Relaxed structures from a DFT study of Sn on C's site at the coherent twin boundary on (111) in C (Fd-3m)

They can include metastable forms and reference structures, such as a clean host or a free molecule. Learned potentials proposed many of the starting structures, and made any amorphous part.

A guest at one site (C431Sn), relaxed in r2SCAN:
432
Lattice="7.5515 -4.3599 0 0 8.7197 0 0 0 37.0507" pbc="T T T"
C 6.292 -2.179 1.485
C 0.002 0.001 1.481
C 2.517 0 1.487
C 5.032 0.001 1.481
C 7.55 0 1.485
C 1.258 2.18 1.487
C 3.775 2.18 1.487
C 6.294 2.181 1.485
C 2.517 4.358 1.481
C 5.035 4.36 1.485
C 1.258 6.538 1.485
C 3.775 6.538 1.485
C 5.034 -2.907 1.998
C 1.258 -0.727 1.997
C 3.775 -0.727 1.997
C 6.288 -0.724 1.993
C 0 1.453 1.997
C 2.517 1.453 2.002
C 5.034 1.453 1.997
C 1.258 3.633 1.997
C 3.776 3.633 1.997
C 6.298 3.636 1.993
C 0 5.813 1.998
C 2.517 5.807 1.993
C 5.034 -2.907 3.538
C 7.548 -2.904 3.535
C 3.775 -0.73 3.535
C 6.284 -0.722 3.527
C 2.517 1.453 3.545
C 5.037 1.456 3.535
C 1.255 3.634 3.535
C 3.779 3.634 3.535
C 6.301 3.638 3.527
C 0 5.813 3.538
C 2.517 5.803 3.527
C 1.259 7.989 3.535
C 7.534 -1.443 4.032
C 5.052 2.917 4.032
C 2.517 7.246 4.032
C 6.295 -3.63 4.05
C 5.031 -1.453 4.05
C 1.256 0.726 4.055
C 3.777 0.726 4.055
C 6.29 0.729 4.05
C 2.517 2.909 4.055
C 1.257 5.083 4.05
C 3.777 5.083 4.05
C 0.003 7.267 4.05
C 6.293 -3.627 5.595
C 5.029 -1.456 5.595
C 7.522 -1.437 5.553
C 1.249 0.721 5.597
C 3.785 0.721 5.597
C 6.292 0.732 5.595
C 2.517 2.918 5.597
C 5.063 2.923 5.553
C 1.254 5.083 5.595
C 3.78 5.083 5.595
C 2.517 7.233 5.553
C 0.005 7.264 5.595
C 6.278 -2.175 6.107
C 2.517 -0.066 6.072
C 5.036 -0.001 6.115
C 7.539 0.01 6.107
C 1.201 2.213 6.072
C 3.832 2.213 6.072
C 6.307 2.185 6.107
C 2.517 4.363 6.115
C 5.046 4.37 6.107
C 7.549 4.358 6.115
C 1.256 6.525 6.107
C 3.778 6.525 6.107
C 2.517 -0.309 7.558
C 0.991 2.334 7.558
C 4.043 2.334 7.558
C 6.241 -2.172 7.67
C 0 0 7.662
C 5.034 0 7.662
C 7.518 0.041 7.67
C 6.344 2.188 7.67
C 2.517 4.36 7.662
C 5.067 4.4 7.67
C 1.24 6.491 7.67
C 3.794 6.491 7.67
C 5.034 -2.907 8.187
C 7.475 -2.877 8.174
C 3.788 -0.807 8.174
C 6.277 -0.718 8.19
Sn 2.517 1.453 8.226
C 5.11 1.483 8.174
C 6.308 3.642 8.19
C 1.195 3.684 8.174
C 3.839 3.684 8.174
C 0 5.813 8.187
C 2.517 5.795 8.19
C 1.246 7.912 8.174
C 5.034 -2.907 9.771
C 7.543 -2.898 9.778
C 3.772 -0.738 9.778
C 6.288 -0.724 9.768
C 5.042 1.461 9.778
C 1.247 3.636 9.778
C 3.786 3.636 9.778
C 6.297 3.636 9.768
C 0 5.813 9.771
C 2.517 5.808 9.768
C 1.261 7.982 9.778
C 2.517 1.453 10.113
C 6.289 -2.176 10.294
C 0 0 10.285
C 5.034 0 10.285
C 7.546 0.002 10.294
C 6.297 2.184 10.294
C 2.517 4.359 10.285
C 5.039 4.361 10.294
C 1.259 6.534 10.294
C 3.774 6.534 10.294
C 2.517 -0.027 10.378
C 1.235 2.193 10.378
C 3.799 2.193 10.378
C 6.288 -2.177 11.844
C 0 0 11.839
C 5.034 0 11.839
C 7.546 0.002 11.844
C 6.297 2.183 11.844
C 2.517 4.359 11.839
C 5.039 4.362 11.844
C 1.259 6.534 11.844
C 3.775 6.534 11.844
C 2.517 -0.036 11.89
C 1.227 2.198 11.89
C 3.806 2.198 11.89
C 6.293 -3.631 12.355
C 5.032 -1.454 12.355
C 7.536 -1.444 12.382
C 1.251 0.722 12.375
C 3.783 0.722 12.375
C 6.292 0.729 12.355
C 2.517 2.915 12.375
C 5.05 2.915 12.382
C 1.257 5.085 12.355
C 3.777 5.085 12.355
C 2.517 7.248 12.382
C 0.002 7.266 12.355
C 6.294 -3.632 13.9
C 5.033 -1.453 13.9
C 7.541 -1.448 13.912
C 1.255 0.724 13.908
C 3.779 0.724 13.908
C 6.292 0.728 13.9
C 2.517 2.911 13.908
C 5.044 2.912 13.912
C 1.258 5.085 13.9
C 3.776 5.085 13.9
C 0.001 7.267 13.9
C 2.517 7.255 13.912
C 5.034 -2.907 14.411
C 7.548 -2.905 14.418
C 3.776 -0.73 14.418
C 6.288 -0.724 14.419
C 2.517 1.453 14.416
C 5.037 1.455 14.418
C 1.256 3.635 14.418
C 3.778 3.635 14.418
C 6.297 3.636 14.419
C 0 5.813 14.411
C 2.517 5.808 14.419
C 1.258 7.99 14.418
C 5.034 -2.907 15.952
C 7.55 -2.906 15.955
C 3.776 -0.728 15.955
C 6.29 -0.725 15.956
C 2.517 1.453 15.954
C 5.035 1.454 15.955
C 1.257 3.634 15.955
C 3.776 3.634 15.955
C 6.296 3.635 15.956
C 0 5.813 15.952
C 2.517 5.81 15.956
C 1.258 7.992 15.955
C 6.291 -2.179 16.467
C 0 0 16.469
C 2.517 -0.001 16.466
C 5.033 0 16.469
C 7.55 0.001 16.467
C 1.258 2.18 16.466
C 3.776 2.18 16.466
C 6.294 2.18 16.467
C 2.517 4.359 16.469
C 5.035 4.36 16.467
C 1.258 6.538 16.467
C 3.775 6.538 16.467
C 3.776 -2.181 18.005
C 6.292 -2.18 18.005
C 0 0 18.006
C 2.517 0 18.005
C 5.034 0 18.006
C 7.551 0 18.005
C 1.258 2.18 18.005
C 3.776 2.18 18.005
C 6.293 2.18 18.005
C 2.517 4.359 18.006
C 5.034 4.36 18.005
C 1.258 6.539 18.005
C 6.293 -3.633 18.518
C 2.517 -1.454 18.517
C 5.034 -1.453 18.518
C 1.258 0.727 18.517
C 3.775 0.727 18.517
C 6.292 0.727 18.518
C -0.001 2.907 18.517
C 2.517 2.906 18.517
C 5.034 2.907 18.517
C 1.258 5.086 18.518
C 3.776 5.086 18.518
C 0 7.266 18.518
C 6.293 -3.633 20.055
C 2.517 -1.453 20.055
C 5.034 -1.453 20.055
C 1.258 0.727 20.055
C 3.775 0.727 20.055
C 6.293 0.727 20.055
C 0 2.907 20.055
C 2.517 2.906 20.055
C 5.034 2.907 20.055
C 1.258 5.086 20.055
C 3.776 5.086 20.055
C 0 7.266 20.055
C 5.034 -2.907 20.568
C 1.258 -0.727 20.567
C 3.775 -0.727 20.567
C 6.293 -0.727 20.567
C 0 1.453 20.567
C 2.517 1.453 20.568
C 5.034 1.453 20.567
C 1.258 3.633 20.567
C 3.775 3.633 20.567
C 6.293 3.633 20.567
C 0 5.813 20.568
C 2.517 5.813 20.567
C 5.034 -2.907 22.105
C 1.258 -0.727 22.105
C 3.775 -0.727 22.105
C 6.293 -0.727 22.105
C 0 1.453 22.105
C 2.517 1.453 22.105
C 5.034 1.453 22.105
C 1.258 3.633 22.105
C 3.775 3.633 22.105
C 6.293 3.633 22.105
C 0 5.813 22.105
C 2.517 5.813 22.105
C 3.775 -2.18 22.618
C 6.293 -2.18 22.618
C 0 0 22.618
C 2.517 0 22.618
C 5.034 0 22.618
C 1.258 2.18 22.618
C 3.775 2.18 22.618
C 6.293 2.18 22.618
C 0 4.36 22.618
C 2.517 4.36 22.618
C 5.034 4.36 22.618
C 1.258 6.54 22.618
C 3.775 -2.18 24.155
C 6.293 -2.18 24.155
C 0 0 24.155
C 2.517 0 24.155
C 5.034 0 24.155
C 1.258 2.18 24.155
C 3.775 2.18 24.155
C 6.293 2.18 24.155
C 0 4.36 24.155
C 2.517 4.36 24.155
C 5.034 4.36 24.155
C 1.258 6.54 24.155
C 6.293 -3.633 24.668
C 2.517 -1.453 24.668
C 5.034 -1.453 24.668
C 1.258 0.727 24.668
C 3.775 0.727 24.668
C 6.293 0.727 24.668
C 0 2.906 24.668
C 2.517 2.906 24.668
C 5.034 2.906 24.668
C 1.258 5.086 24.668
C 3.775 5.086 24.668
C 0 7.266 24.668
C 6.293 -3.633 26.204
C 2.517 -1.453 26.204
C 5.034 -1.453 26.204
C 1.258 0.727 26.204
C 3.775 0.727 26.204
C 6.293 0.727 26.204
C 0 2.906 26.204
C 2.517 2.906 26.204
C 5.034 2.906 26.204
C 1.258 5.086 26.204
C 3.775 5.086 26.204
C 0 7.266 26.204
C 5.034 -2.907 26.72
C 1.258 -0.727 26.72
C 3.775 -0.727 26.72
C 6.293 -0.727 26.72
C 0 1.453 26.72
C 2.517 1.453 26.72
C 5.034 1.453 26.72
C 1.258 3.633 26.72
C 3.775 3.633 26.72
C 6.293 3.633 26.72
C 0 5.813 26.72
C 2.517 5.813 26.72
C 5.034 -2.907 28.282
C 1.258 -0.727 28.282
C 3.775 -0.727 28.282
C 6.293 -0.727 28.282
C 0 1.453 28.282
C 2.517 1.453 28.282
C 5.034 1.453 28.282
C 1.258 3.633 28.282
C 3.775 3.633 28.282
C 6.293 3.633 28.282
C 0 5.813 28.282
C 2.517 5.813 28.282
C 6.293 -3.633 28.798
C 2.517 -1.453 28.798
C 5.034 -1.453 28.798
C 1.258 0.727 28.798
C 3.775 0.727 28.798
C 6.293 0.727 28.798
C 0 2.906 28.798
C 2.517 2.906 28.798
C 5.034 2.906 28.798
C 1.258 5.086 28.798
C 3.775 5.086 28.798
C 0 7.266 28.798
C 6.293 -3.633 30.334
C 2.517 -1.453 30.334
C 5.034 -1.453 30.334
C 1.258 0.727 30.334
C 3.775 0.727 30.334
C 6.293 0.727 30.334
C 0 2.906 30.334
C 2.517 2.907 30.334
C 5.034 2.906 30.334
C 1.258 5.086 30.334
C 3.775 5.086 30.334
C 0 7.266 30.334
C 3.775 -2.18 30.847
C 6.293 -2.18 30.847
C 0 0 30.847
C 2.517 0 30.847
C 5.034 0 30.847
C 1.258 2.18 30.847
C 3.775 2.18 30.847
C 6.293 2.18 30.847
C 0 4.36 30.847
C 2.517 4.36 30.847
C 5.034 4.36 30.847
C 1.258 6.54 30.847
C 3.775 -2.18 32.385
C 6.293 -2.18 32.385
C 0 0 32.385
C 2.517 0 32.385
C 5.034 0 32.385
C 1.258 2.18 32.385
C 3.775 2.18 32.385
C 6.293 2.18 32.385
C 0 4.36 32.385
C 2.517 4.36 32.385
C 5.034 4.36 32.385
C 1.258 6.54 32.385
C 5.034 -2.907 32.897
C 1.258 -0.727 32.897
C 3.775 -0.727 32.897
C 6.293 -0.727 32.897
C 0 1.453 32.897
C 2.517 1.453 32.897
C 5.034 1.453 32.897
C 1.258 3.633 32.897
C 3.776 3.633 32.897
C 6.293 3.633 32.897
C 0 5.813 32.897
C 2.517 5.813 32.897
C 5.034 -2.907 34.435
C 1.258 -0.727 34.435
C 3.775 -0.727 34.435
C 6.293 -0.727 34.435
C 0 1.453 34.435
C 2.517 1.453 34.434
C 5.034 1.453 34.435
C 1.258 3.633 34.435
C 3.775 3.633 34.435
C 6.293 3.633 34.435
C 0 5.813 34.435
C 2.517 5.813 34.435
C 6.293 -3.633 34.947
C 2.517 -1.453 34.947
C 5.034 -1.453 34.947
C 1.259 0.727 34.947
C 3.775 0.727 34.947
C 6.293 0.727 34.947
C 0 2.906 34.947
C 2.517 2.906 34.947
C 5.034 2.906 34.947
C 1.258 5.086 34.947
C 3.776 5.086 34.947
C 0 7.266 34.947
C 6.293 -3.633 36.485
C 2.517 -1.453 36.486
C 5.034 -1.453 36.485
C 1.259 0.727 36.485
C 3.775 0.727 36.485
C 6.292 0.727 36.485
C 0 2.906 36.486
C 2.517 2.906 36.485
C 5.034 2.906 36.486
C 1.258 5.086 36.485
C 3.776 5.086 36.485
C 0 7.266 36.485
C 3.776 -2.18 36.997
C 6.292 -2.18 36.997
C 0.001 0.001 36.996
C 2.517 0 36.998
C 5.033 0.001 36.996
C 1.259 2.18 36.998
C 3.775 2.18 36.998
C 6.293 2.18 36.997
C 0 4.36 36.997
C 2.517 4.358 36.996
C 5.034 4.36 36.997
C 1.258 6.539 36.997

A guest at one site (C431Sn), relaxed in r2SCAN:
432
Lattice="7.5515 -4.3599 0 0 8.7197 0 0 0 37.0507" pbc="T T T"
C 3.772 -2.178 1.479
C 6.291 -2.178 1.481
C 0 0 1.484
C 2.52 0.001 1.481
C 5.034 0 1.486
C 1.261 2.182 1.481
C 3.78 2.182 1.479
C 6.292 2.177 1.481
C 0 4.355 1.479
C 2.517 4.36 1.486
C 5.031 4.361 1.481
C 1.259 6.537 1.481
C 5.025 -2.901 1.986
C 1.263 -0.729 1.992
C 3.776 -0.726 1.998
C 6.292 -0.727 1.998
C 0 1.458 1.992
C 2.527 1.459 1.986
C 5.035 1.453 1.998
C 1.259 3.633 1.998
C 3.776 3.634 1.998
C 6.289 3.631 1.992
C 0 5.802 1.986
C 2.517 5.813 1.998
C 5.02 -2.898 3.517
C 1.267 -0.731 3.526
C 3.777 -0.725 3.543
C 6.292 -0.726 3.543
C 0 1.463 3.526
C 2.532 1.462 3.517
C 5.035 1.452 3.543
C 1.26 3.633 3.543
C 3.775 3.634 3.543
C 6.285 3.629 3.526
C 0 5.797 3.517
C 2.517 5.812 3.543
C 6.262 -3.615 4.011
C 1.29 0.745 4.011
C 0 7.23 4.011
C 2.521 -1.455 4.057
C 5.033 -1.452 4.055
C 3.778 0.728 4.055
C 6.293 0.724 4.055
C 0 2.911 4.057
C 2.519 2.908 4.055
C 5.031 2.904 4.057
C 1.259 5.084 4.055
C 3.774 5.088 4.055
C 6.272 -3.621 5.526
C 1.28 0.739 5.526
C 0 7.242 5.526
C 2.525 -1.458 5.607
C 5.036 -1.452 5.606
C 3.776 0.725 5.606
C 6.291 0.728 5.606
C 0 2.916 5.607
C 2.515 2.907 5.606
C 5.027 2.902 5.607
C 1.26 5.088 5.606
C 3.776 5.084 5.606
C 0 0 5.788
C 3.785 -2.185 6.129
C 6.297 -2.168 6.121
C 2.525 -0.009 6.121
C 5.034 0 6.123
C 1.255 2.191 6.121
C 3.767 2.175 6.129
C 6.281 2.178 6.121
C 0 4.37 6.129
C 2.517 4.36 6.123
C 5.026 4.351 6.121
C 1.271 6.537 6.121
C 3.791 -2.188 7.682
C 6.277 -2.102 7.7
Sn 0 0 7.675
C 2.592 -0.025 7.7
C 5.035 0 7.677
C 6.234 2.127 7.7
C 3.761 2.171 7.682
C 1.275 2.257 7.7
C 4.959 4.335 7.7
C 0 4.377 7.682
C 2.517 4.36 7.677
C 1.318 6.487 7.7
C 5.035 -2.907 8.215
C 3.83 -0.731 8.197
C 6.27 -0.677 8.197
C 5.004 1.409 8.197
C 2.517 1.453 8.215
C 3.722 3.629 8.197
C 1.282 3.682 8.197
C 0 5.813 8.215
C 2.548 5.769 8.197
C 1.537 -0.887 8.33
C 0 1.775 8.33
C 6.015 3.472 8.33
C 5.038 -2.909 9.789
C 1.319 -0.761 9.827
C 3.793 -0.729 9.784
C 6.286 -0.71 9.784
C 5.024 1.439 9.784
C 0 1.523 9.827
C 2.514 1.451 9.789
C 1.265 3.65 9.784
C 3.758 3.631 9.784
C 6.233 3.599 9.827
C 0 5.817 9.789
C 2.528 5.799 9.784
C 3.781 -2.183 10.301
C 6.284 -2.16 10.326
C 0 0 10.301
C 2.539 -0.002 10.326
C 5.034 0 10.308
C 1.267 2.2 10.326
C 3.771 2.177 10.301
C 6.28 2.163 10.326
C 0 4.366 10.301
C 2.517 4.36 10.308
C 5.013 4.358 10.326
C 1.271 6.522 10.326
C 3.776 -2.18 11.847
C 0 0 11.84
C 3.776 2.18 11.847
C 0 4.36 11.847
C 6.286 -2.172 11.856
C 2.528 0.002 11.856
C 5.034 0 11.851
C 1.266 2.188 11.856
C 6.29 2.169 11.856
C 2.517 4.36 11.851
C 5.024 4.362 11.856
C 1.262 6.529 11.856
C 6.29 -3.631 12.359
C 2.52 -1.455 12.364
C 5.031 -1.451 12.367
C 1.262 0.728 12.359
C 3.78 0.728 12.367
C 6.293 0.723 12.367
C 0 2.91 12.364
C 2.521 2.909 12.367
C 5.032 2.905 12.364
C 1.259 5.083 12.367
C 3.772 5.088 12.367
C 0 7.263 12.359
C 6.293 -3.633 13.898
C 2.518 -1.454 13.902
C 5.032 -1.452 13.903
C 1.259 0.727 13.898
C 3.778 0.728 13.903
C 6.293 0.724 13.903
C 0 2.908 13.902
C 2.519 2.908 13.903
C 5.034 2.906 13.902
C 1.259 5.084 13.903
C 3.774 5.088 13.903
C 0 7.266 13.898
C 5.034 -2.906 14.414
C 1.259 -0.727 14.411
C 3.776 -0.726 14.416
C 6.293 -0.727 14.416
C 0 1.453 14.411
C 2.518 1.454 14.414
C 5.035 1.453 14.416
C 1.259 3.633 14.416
C 3.776 3.634 14.416
C 6.293 3.633 14.411
C 0 5.812 14.414
C 2.517 5.813 14.416
C 5.035 -2.907 15.952
C 1.259 -0.727 15.95
C 3.776 -0.726 15.953
C 6.293 -0.727 15.953
C 0 1.453 15.95
C 2.517 1.453 15.952
C 5.035 1.453 15.953
C 1.259 3.633 15.953
C 3.776 3.634 15.953
C 6.293 3.633 15.95
C 0 5.813 15.952
C 2.517 5.813 15.953
C 3.776 -2.18 16.464
C 6.293 -2.18 16.464
C 0 0 16.463
C 2.517 0 16.464
C 5.034 0 16.465
C 1.259 2.18 16.464
C 3.776 2.18 16.464
C 6.293 2.18 16.464
C 0 4.36 16.464
C 2.517 4.36 16.465
C 5.035 4.36 16.464
C 1.259 6.54 16.464
C 3.776 -2.18 18.002
C 6.293 -2.18 18.002
C 0 0 18.001
C 2.517 0 18.002
C 5.034 0 18.002
C 1.259 2.18 18.002
C 3.776 2.18 18.002
C 6.293 2.18 18.002
C 0 4.36 18.002
C 2.517 4.36 18.002
C 5.035 4.36 18.002
C 1.259 6.54 18.002
C 6.293 -3.633 18.514
C 2.517 -1.453 18.514
C 5.035 -1.453 18.514
C 1.259 0.727 18.514
C 3.776 0.727 18.514
C 6.293 0.727 18.514
C 0 2.907 18.514
C 2.517 2.907 18.514
C 5.035 2.907 18.514
C 1.259 5.087 18.514
C 3.776 5.087 18.514
C 0 7.267 18.514
C 6.293 -3.633 20.052
C 2.517 -1.453 20.052
C 5.035 -1.453 20.052
C 1.259 0.727 20.052
C 3.776 0.727 20.052
C 6.293 0.727 20.052
C 0 2.907 20.052
C 2.517 2.907 20.052
C 5.034 2.907 20.052
C 1.259 5.087 20.052
C 3.776 5.087 20.052
C 0 7.267 20.052
C 5.035 -2.907 20.564
C 1.259 -0.727 20.564
C 3.776 -0.727 20.564
C 6.293 -0.727 20.564
C 0 1.453 20.564
C 2.517 1.453 20.564
C 5.034 1.453 20.564
C 1.259 3.633 20.564
C 3.776 3.633 20.564
C 6.293 3.633 20.564
C 0 5.813 20.564
C 2.517 5.813 20.564
C 5.034 -2.907 22.102
C 1.259 -0.727 22.102
C 3.776 -0.727 22.102
C 6.293 -0.727 22.102
C 0 1.453 22.102
C 2.517 1.453 22.102
C 5.034 1.453 22.102
C 1.259 3.633 22.102
C 3.776 3.633 22.102
C 6.293 3.633 22.102
C 0 5.813 22.102
C 2.517 5.813 22.102
C 3.776 -2.18 22.615
C 6.293 -2.18 22.615
C 0 0 22.615
C 2.517 0 22.615
C 5.034 0 22.615
C 1.259 2.18 22.615
C 3.776 2.18 22.615
C 6.293 2.18 22.615
C 0 4.36 22.615
C 2.517 4.36 22.615
C 5.034 4.36 22.615
C 1.259 6.54 22.615
C 3.776 -2.18 24.152
C 6.293 -2.18 24.152
C 0 0 24.152
C 2.517 0 24.152
C 5.034 0 24.152
C 1.259 2.18 24.152
C 3.776 2.18 24.152
C 6.293 2.18 24.152
C 0 4.36 24.152
C 2.517 4.36 24.152
C 5.034 4.36 24.152
C 1.259 6.54 24.152
C 6.293 -3.633 24.665
C 2.517 -1.453 24.665
C 5.034 -1.453 24.665
C 1.259 0.727 24.665
C 3.776 0.727 24.665
C 6.293 0.727 24.665
C 0 2.907 24.665
C 2.517 2.907 24.665
C 5.034 2.907 24.665
C 1.259 5.087 24.665
C 3.776 5.087 24.665
C 0 7.266 24.665
C 6.293 -3.633 26.201
C 2.517 -1.453 26.201
C 5.034 -1.453 26.201
C 1.259 0.727 26.201
C 3.776 0.727 26.201
C 6.293 0.727 26.201
C 0 2.907 26.201
C 2.517 2.907 26.201
C 5.034 2.907 26.201
C 1.259 5.087 26.201
C 3.776 5.087 26.201
C 0 7.266 26.201
C 5.034 -2.907 26.717
C 1.259 -0.727 26.717
C 3.776 -0.727 26.717
C 6.293 -0.727 26.717
C 0 1.453 26.717
C 2.517 1.453 26.717
C 5.034 1.453 26.717
C 1.259 3.633 26.717
C 3.776 3.633 26.717
C 6.293 3.633 26.717
C 0 5.813 26.717
C 2.517 5.813 26.717
C 5.034 -2.907 28.279
C 1.259 -0.727 28.279
C 3.776 -0.727 28.279
C 6.293 -0.727 28.279
C 0 1.453 28.279
C 2.517 1.453 28.279
C 5.034 1.453 28.279
C 1.259 3.633 28.279
C 3.776 3.633 28.279
C 6.293 3.633 28.279
C 0 5.813 28.279
C 2.517 5.813 28.279
C 6.293 -3.633 28.795
C 2.517 -1.453 28.795
C 5.034 -1.453 28.795
C 1.259 0.727 28.795
C 3.776 0.727 28.795
C 6.293 0.727 28.795
C 0 2.907 28.795
C 2.517 2.907 28.795
C 5.034 2.907 28.795
C 1.259 5.087 28.795
C 3.776 5.087 28.795
C 0 7.266 28.795
C 6.293 -3.633 30.331
C 2.517 -1.453 30.332
C 5.034 -1.453 30.332
C 1.259 0.727 30.331
C 3.776 0.727 30.332
C 6.293 0.727 30.332
C 0 2.907 30.332
C 2.517 2.907 30.332
C 5.034 2.907 30.332
C 1.259 5.087 30.332
C 3.776 5.087 30.332
C 0 7.266 30.331
C 3.776 -2.18 30.844
C 6.293 -2.18 30.844
C 0 0 30.844
C 2.517 0 30.844
C 5.034 0 30.844
C 1.259 2.18 30.844
C 3.776 2.18 30.844
C 6.293 2.18 30.844
C 0 4.36 30.844
C 2.517 4.36 30.844
C 5.034 4.36 30.844
C 1.259 6.54 30.844
C 3.776 -2.18 32.382
C 6.293 -2.18 32.382
C 0 0 32.382
C 2.517 0 32.382
C 5.034 0 32.382
C 1.259 2.18 32.382
C 3.776 2.18 32.382
C 6.293 2.18 32.382
C 0 4.36 32.382
C 2.517 4.36 32.382
C 5.035 4.36 32.382
C 1.259 6.54 32.382
C 5.034 -2.907 32.894
C 1.259 -0.727 32.894
C 3.776 -0.727 32.894
C 6.293 -0.727 32.894
C 0 1.453 32.894
C 2.517 1.453 32.894
C 5.035 1.453 32.894
C 1.259 3.633 32.894
C 3.776 3.633 32.894
C 6.293 3.633 32.894
C 0 5.813 32.894
C 2.517 5.813 32.894
C 5.034 -2.906 34.432
C 1.259 -0.726 34.432
C 3.776 -0.726 34.432
C 6.293 -0.727 34.432
C 0 1.453 34.432
C 2.517 1.453 34.432
C 5.035 1.453 34.432
C 1.259 3.633 34.432
C 3.776 3.633 34.432
C 6.293 3.633 34.432
C 0 5.813 34.432
C 2.517 5.813 34.432
C 6.293 -3.633 34.945
C 2.517 -1.453 34.944
C 5.034 -1.453 34.944
C 1.259 0.727 34.945
C 3.776 0.727 34.944
C 6.293 0.726 34.944
C 0 2.906 34.944
C 2.518 2.907 34.944
C 5.035 2.907 34.944
C 1.259 5.086 34.944
C 3.775 5.087 34.944
C 0 7.266 34.945
C 6.293 -3.633 36.483
C 2.517 -1.453 36.48
C 5.034 -1.453 36.482
C 1.259 0.727 36.483
C 3.777 0.727 36.482
C 6.293 0.726 36.482
C 0 2.906 36.48
C 2.518 2.907 36.482
C 5.035 2.907 36.48
C 1.259 5.085 36.482
C 3.775 5.087 36.482
C 0 7.266 36.483
C 3.773 -2.178 36.993
C 6.292 -2.179 36.994
C 0 0 36.996
C 2.519 0 36.994
C 5.034 0 36.996
C 1.26 2.181 36.994
C 3.779 2.182 36.993
C 6.293 2.179 36.994
C 0 4.357 36.993
C 2.517 4.36 36.996
C 5.033 4.36 36.994
C 1.259 6.539 36.994
